Relaxed structures: I23 Bi12SiO20(100) on P3221 SiO2(10-11)

1 cell of Bi12SiO20(100) on 3 of SiO2(10-11), with [010] along [1-10-1]; the film is strained by +2.7% and −3.9% in the plane and +0.8% along its normal. The learned potential PET-MAD placed the film on the substrate, for up to three pairs of terminations. DFT then relaxed up to 6 Å on each side of the interface, with the rest of the substrate held and the rest of the film rigid, and the same atoms of each slab alone.

The interface (48 Bi, 188 O and 58 Si atoms), relaxed in r2SCAN+rVV10:
294
Lattice="-7.311 -6.8404 0 7.311 -6.8404 0 0 0 56" pbc="T T F"
O -0.618 -11.086 7.473
O -3.055 -4.245 7.473
O 1.819 -4.245 7.473
Si -1.241 -10.576 8.766
Si -3.678 -3.736 8.766
Si 1.196 -3.736 8.766
O -1.223 -8.845 8.965
O 3.651 -8.845 8.965
O 1.214 -2.004 8.965
O -2.802 -10.886 9.153
O 2.072 -10.886 9.153
O -0.365 -4.046 9.153
Si -1.845 -7.809 9.928
Si 3.029 -7.809 9.928
Si 0.592 -0.969 9.928
O -6.16 -6.359 10.024
O -1.286 -6.359 10.024
O 3.588 -6.359 10.024
Si 1.095 -11.535 10.215
O -0.416 -11.012 10.161
Si -1.342 -4.695 10.215
Si 3.532 -4.695 10.215
O -2.853 -4.172 10.161
O 2.021 -4.172 10.161
O -3.141 -8.167 10.77
O 1.733 -8.167 10.77
O -0.704 -1.326 10.77
O 1.631 -11.27 11.722
O -0.806 -4.429 11.722
O 4.068 -4.429 11.722
Si -3.751 -7.775 12.244
Si 1.123 -7.775 12.244
Si 5.997 -7.775 12.244
O -5.261 -8.377 12.34
O -0.387 -8.377 12.34
O 4.487 -8.377 12.34
O -3.767 -6.181 12.348
O 1.107 -6.181 12.348
O 5.981 -6.181 12.348
Si -4.716 -4.979 12.874
Si 0.158 -4.979 12.874
Si 5.032 -4.979 12.874
O -1.33 -10.636 13.419
O -2.799 -8.429 13.36
O 2.075 -8.429 13.36
O -3.767 -3.795 13.419
O 1.107 -3.795 13.419
O -0.362 -1.588 13.36
Si -1.305 -9.024 13.546
Si 3.569 -9.024 13.546
Si 1.132 -2.183 13.546
O -5.636 -5.576 14.055
O -0.762 -5.576 14.055
O 4.112 -5.576 14.055
O -0.762 -8.64 15.014
O 4.112 -8.64 15.014
O 1.675 -1.8 15.014
Si 1.132 -12.033 15.524
Si -1.305 -5.192 15.524
Si 3.569 -5.192 15.524
O -0.345 -12.648 15.719
O 1.107 -10.421 15.65
O -2.782 -5.807 15.719
O 2.092 -5.807 15.719
O -1.33 -3.581 15.65
O 3.544 -3.581 15.65
Si -4.701 -9.226 16.195
Si 0.173 -9.226 16.195
Si -2.264 -2.385 16.195
O -3.767 -8.031 16.74
O 1.107 -8.031 16.74
O 5.981 -8.031 16.74
O -5.219 -5.804 16.672
O -0.345 -5.804 16.672
O 4.529 -5.804 16.672
Si -3.742 -6.419 16.867
Si 1.132 -6.419 16.867
Si 6.006 -6.419 16.867
O -0.762 -9.812 17.377
O 4.112 -9.812 17.377
O 1.675 -2.971 17.377
O -0.762 -12.876 18.335
O -3.199 -6.035 18.335
O 1.675 -6.035 18.335
Si -1.305 -9.428 18.845
Si 3.569 -9.428 18.845
Si 1.132 -2.588 18.845
O -2.782 -10.043 19.04
O 2.092 -10.043 19.04
O -6.204 -7.816 18.972
O -1.33 -7.816 18.972
O 3.544 -7.816 18.972
O -0.345 -3.202 19.04
Si 0.173 -13.462 19.517
Si -2.264 -6.621 19.517
Si 2.61 -6.621 19.517
O -0.345 -10.04 19.994
O -2.782 -3.2 19.994
O 2.092 -3.2 19.994
O 1.107 -12.267 20.062
O -1.33 -5.426 20.062
O 3.544 -5.426 20.062
Si 1.132 -10.655 20.189
Si -1.305 -3.814 20.189
Si 3.569 -3.814 20.189
O -3.199 -7.207 20.699
O 1.675 -7.207 20.699
O 6.549 -7.207 20.699
O -3.199 -10.271 21.657
O 1.675 -10.271 21.657
O -0.762 -3.431 21.657
Si -3.756 -6.756 22.148
Si 1.082 -6.757 22.115
Si 5.941 -6.772 22.129
O -0.386 -7.359 22.222
O 4.415 -7.317 22.224
O -3.699 -5.147 22.238
O -1.316 -12.028 22.305
O 1.181 -5.169 22.257
O -5.305 -7.219 22.352
Si 2.641 -10.841 22.822
Si 0.252 -3.948 22.808
Si -2.252 -10.805 22.858
O 1.201 -2.699 23.131
O -1.253 -9.603 23.233
O 3.574 -9.581 23.218
O -2.788 -7.419 23.248
Si -1.314 -8.012 23.405
Si 3.609 -8.017 23.444
O 1.991 -7.411 23.458
Si 1.188 -1.147 23.519
O -0.499 -0.604 23.465
O 1.744 -11.379 24.028
O -0.564 -4.479 24.065
O 4.174 -4.481 24.078
O -0.499 -7.61 24.745
O 4.408 -7.622 24.775
O -5.676 -7.685 24.98
Si 1.043 -7.735 25.139
Si 5.97 -7.683 25.229
O 1.638 -9.172 25.348
O -3.451 -9.097 25.427
Si 1.337 -10.785 25.509
Si -1.055 -3.927 25.535
O -0.801 -2.305 25.481
O -2.625 -4.174 25.616
Si 3.754 -3.86 25.563
O -0.218 -10.986 25.763
O -3.541 -6.577 25.839
O 2.211 -4.226 25.807
Si -4.421 -7.919 26.103
O 1.551 -6.638 26.097
O 6.366 -6.535 26.187
O 2.296 -11.389 26.61
Si -3.489 -5.157 26.628
O -0.169 -4.671 26.637
O 4.701 -4.552 26.642
Si -1.061 -11.848 26.922
Si 1.383 -5.167 26.853
O -4.984 -8.222 27.512
O -2.899 -5.245 28.049
O 1.843 -5.257 28.327
O -0.546 -11.705 28.366
O -1.445 -2.831 29.185
Bi -2.256 -8.762 29.444
O -0.148 -8.23 29.468
Bi -4.958 -6.431 29.629
Bi -1.344 -5.183 29.626
Bi 0.878 -2.54 29.671
O 2.759 -8.777 29.872
O 0.27 -0.473 29.958
O 4.487 -6.659 30.07
O -2.597 -6.846 30.23
Bi 2.374 -6.154 30.317
O -4.617 -8.371 30.39
Bi 0.995 -9.606 30.591
O 2.829 -4.166 30.703
Bi -1.117 -12.552 30.812
Bi 4.682 -8.993 30.783
O -2.847 -4.354 30.84
O -1.841 -9.571 31.298
O -5.375 -5.689 31.541
O 0.12 -5.504 31.632
O 0.101 -2.863 31.713
O 0.916 -8.443 32.4
Bi -3.662 -10.114 32.474
O 6.504 -6.878 32.619
Bi -3.568 -5.243 32.702
Si 0.127 -4.226 32.662
O 4.588 -5.099 32.813
Bi -6.189 -7.64 32.892
Bi -0.946 -7.598 32.889
O 3.048 -10.168 32.967
O -1.206 -4.276 33.605
O 1.471 -4.181 33.595
O -1.581 -9.299 34.076
O -5.543 -5.917 34.118
Bi -1.326 -12.1 34.521
Bi 1.539 -10.009 34.514
Bi 2.295 -6.478 34.463
Bi -2.084 -1.952 34.465
O 0.116 -6.891 34.706
O 0.095 -1.536 34.705
O -4.41 -8.669 35.193
O -2.686 -6.603 35.194
O 2.675 -8.447 35.289
O 4.85 -6.824 35.295
O -2.788 -11.071 35.8
O -4.309 -4.193 35.8
Bi -1.088 -5.471 35.912
Bi 1.301 -2.959 35.91
Bi -2.34 -8.95 36.003
Bi -4.761 -6.314 35.996
O 2.023 -5.767 36.414
O -1.81 -2.663 36.415
O 0.148 -12.378 36.815
O 0.069 -9.728 36.823
Bi 3.745 -9.999 37.621
Bi 3.78 -5.273 37.619
O 0.98 -1.588 37.649
O -0.767 -6.839 37.653
Si 0.107 -11.056 37.787
Bi 1.098 -7.725 37.904
Bi 6.423 -7.552 37.907
O -2.756 -5.05 37.944
O 2.967 -3.38 37.937
O -1.228 -11.101 38.745
O 1.443 -11.009 38.745
O 1.854 -5.977 39.126
O -1.64 -2.449 39.133
Bi -2.084 -8.792 39.541
Bi -5.016 -6.478 39.538
Bi -1.326 -5.26 39.597
Bi 1.539 -3.169 39.59
O 0.095 -8.376 39.781
O -7.195 -6.891 39.781
O 2.901 -8.669 40.269
O 4.625 -6.603 40.269
O -4.636 -8.447 40.365
O -2.461 -6.824 40.37
O -2.788 -4.23 40.875
O 3.002 -4.193 40.876
Bi -1.088 -12.311 40.988
Bi 1.301 -9.8 40.985
Bi 4.971 -8.95 41.078
Bi 2.55 -6.314 41.072
O -1.81 -9.503 41.491
O -5.287 -5.767 41.49
O 0.148 -5.538 41.89
O 0.069 -2.888 41.898
Bi -3.566 -9.999 42.696
O 0.98 -8.429 42.725
O 6.544 -6.839 42.729
Bi -3.531 -5.273 42.694
Si 0.107 -4.216 42.862
O 2.967 -10.22 43.012
Bi -6.213 -7.725 42.979
Bi -0.888 -7.552 42.983
O 4.555 -5.05 43.02
O -1.264 -4.209 43.784
O 1.479 -4.221 43.783
O -1.615 -9.301 44.219
O -5.474 -5.972 44.21
Bi -1.266 -12.04 44.624
Bi 1.486 -10.072 44.623
Bi 2.19 -6.335 44.619
Bi -1.972 -2.099 44.626
O 0.113 -6.71 44.71
O 0.109 -1.723 44.714
O -4.423 -8.63 45.295
O -2.659 -6.653 45.294
O 2.264 -8.349 45.628
O 5.273 -6.925 45.635
O 4.522 -4.315 45.913
O -4.295 -4.113 45.911
Bi -2.344 -8.864 46.188
Bi -4.749 -6.408 46.18
Bi -1.21 -5.461 46.259
Bi 1.435 -2.979 46.259
O 2.018 -5.865 46.684
O -1.788 -2.559 46.693
O 0.074 -12.384 46.765
O 0.16 -9.726 46.779
O -0.662 -7.153 47.396
O 0.899 -1.28 47.393
Bi 1.254 -7.835 47.536
Bi 6.299 -7.431 47.535
Si 0.115 -11.059 47.766
O -2.842 -5.366 47.845
O 3.064 -3.072 47.838
Bi 3.999 -4.869 47.905
Bi -3.776 -3.571 47.908
O -1.294 -11.063 48.57
O 1.517 -11.058 48.581

The slab of P3221 SiO2(10-11) alone (108 O and 54 Si atoms), relaxed in r2SCAN+rVV10:
162
Lattice="-7.311 -6.8404 0 7.311 -6.8404 0 0 0 34.56" pbc="T T F"
O -0.618 -11.086 6.794
O -3.055 -4.245 6.794
O 1.819 -4.245 6.794
Si -1.241 -10.576 8.087
Si -3.678 -3.736 8.087
Si 1.196 -3.736 8.087
O -1.223 -8.845 8.286
O 3.651 -8.845 8.286
O 1.214 -2.004 8.286
O -2.802 -10.886 8.475
O 2.072 -10.886 8.475
O -0.365 -4.046 8.475
Si -1.845 -7.809 9.249
Si 3.029 -7.809 9.249
Si 0.592 -0.969 9.249
O -6.16 -6.359 9.345
O -1.286 -6.359 9.345
O 3.588 -6.359 9.345
Si 1.095 -11.535 9.536
O -0.416 -11.012 9.483
Si -1.342 -4.695 9.536
Si 3.532 -4.695 9.536
O -2.853 -4.172 9.483
O 2.021 -4.172 9.483
O -3.141 -8.167 10.092
O 1.733 -8.167 10.092
O -0.704 -1.326 10.092
O 1.631 -11.27 11.043
O -0.806 -4.429 11.043
O 4.068 -4.429 11.043
Si -3.751 -7.775 11.566
Si 1.123 -7.775 11.566
Si 5.997 -7.775 11.566
O -5.261 -8.377 11.661
O -0.387 -8.377 11.661
O 4.487 -8.377 11.661
O -3.767 -6.181 11.669
O 1.107 -6.181 11.669
O 5.981 -6.181 11.669
Si -4.716 -4.979 12.195
Si 0.158 -4.979 12.195
Si 5.032 -4.979 12.195
O -1.33 -10.636 12.74
O -2.799 -8.429 12.681
O 2.075 -8.429 12.681
O -3.767 -3.795 12.74
O 1.107 -3.795 12.74
O -0.362 -1.588 12.681
Si -1.305 -9.024 12.867
Si 3.569 -9.024 12.867
Si 1.132 -2.183 12.867
O -5.636 -5.576 13.377
O -0.762 -5.576 13.377
O 4.112 -5.576 13.377
O -0.762 -8.64 14.335
O 4.112 -8.64 14.335
O 1.675 -1.8 14.335
Si 1.132 -12.033 14.845
Si -1.305 -5.192 14.845
Si 3.569 -5.192 14.845
O -0.345 -12.648 15.04
O 1.107 -10.421 14.972
O -2.782 -5.807 15.04
O 2.092 -5.807 15.04
O -1.33 -3.581 14.972
O 3.544 -3.581 14.972
Si -4.701 -9.226 15.517
Si 0.173 -9.226 15.517
Si -2.264 -2.385 15.517
O -5.219 -5.804 15.993
O -0.345 -5.804 15.993
O 4.529 -5.804 15.993
O -3.767 -8.031 16.062
O 1.107 -8.031 16.062
O 5.981 -8.031 16.062
Si -3.742 -6.419 16.188
Si 1.132 -6.419 16.188
Si 6.006 -6.419 16.188
O -0.762 -9.812 16.698
O 4.112 -9.812 16.698
O 1.675 -2.971 16.698
O -0.762 -12.876 17.657
O -3.199 -6.035 17.657
O 1.675 -6.035 17.657
Si -1.305 -9.428 18.167
Si 3.569 -9.428 18.167
Si 1.132 -2.588 18.167
O -6.204 -7.816 18.293
O -1.33 -7.816 18.293
O 3.544 -7.816 18.293
O -2.782 -10.043 18.362
O 2.092 -10.043 18.362
O -0.345 -3.202 18.362
Si 0.173 -13.462 18.838
Si -2.264 -6.621 18.838
Si 2.61 -6.621 18.838
O -0.345 -10.04 19.315
O -2.782 -3.2 19.315
O 2.092 -3.2 19.315
O 1.107 -12.267 19.383
O -1.33 -5.426 19.383
O 3.544 -5.426 19.383
Si 1.132 -10.655 19.51
Si -1.305 -3.814 19.51
Si 3.569 -3.814 19.51
O -3.199 -7.207 20.02
O 1.675 -7.207 20.02
O 6.549 -7.207 20.02
O -3.199 -10.271 20.978
O 1.675 -10.271 20.978
O -0.762 -3.431 20.978
O -1.138 -11.987 21.48
Si -3.724 -6.827 21.536
Si 1.114 -6.831 21.473
Si 6.059 -6.763 21.479
O -0.344 -7.462 21.646
O 4.53 -7.269 21.644
O 1.051 -5.242 21.645
O -3.847 -5.223 21.694
O -5.183 -7.453 21.868
Si -2.126 -10.84 22.062
Si 2.607 -10.79 22.2
Si 0.099 -4.055 22.178
O 3.662 -9.595 22.535
O 2.06 -7.475 22.641
O 1.087 -2.881 22.619
O -1.268 -9.635 22.699
Si 3.586 -8.003 22.715
O -2.705 -7.407 22.658
O -0.383 -0.629 22.676
Si -1.247 -8.037 22.849
Si 1.104 -1.304 22.914
O 4.354 -4.767 23.186
O -0.929 -4.545 23.309
O 1.671 -11.03 23.476
O 4.093 -7.603 24.216
O -0.514 -7.607 24.277
O -5.892 -8.066 24.484
O 2.178 -4.895 24.47
Si 3.718 -4.328 24.59
O -3.653 -9.543 24.701
O -2.895 -5.362 24.807
Si -1.604 -4.428 24.801
Si 1.183 -10.952 25.036
O -0.348 -11.437 25.073
Si 5.34 -8.078 25.075
O -1.828 -2.789 25.057
Si 0.714 -7.782 25.283
O 1.255 -9.259 25.406
Si -4.819 -8.744 25.542
O 4.491 -5.018 25.798
O -0.358 -4.72 25.78
Si 1.226 -4.744 25.764
O 6.14 -7.025 25.866
O -5.165 -4.963 25.952
O 1.287 -6.536 26.07
O -4.184 -7.445 26.233
Si -1.252 -12.153 26.301
Si -3.749 -5.793 26.271
O 1.734 -3.24 26.315
O -2.844 -5.326 27.409
O -0.834 -11.866 27.727
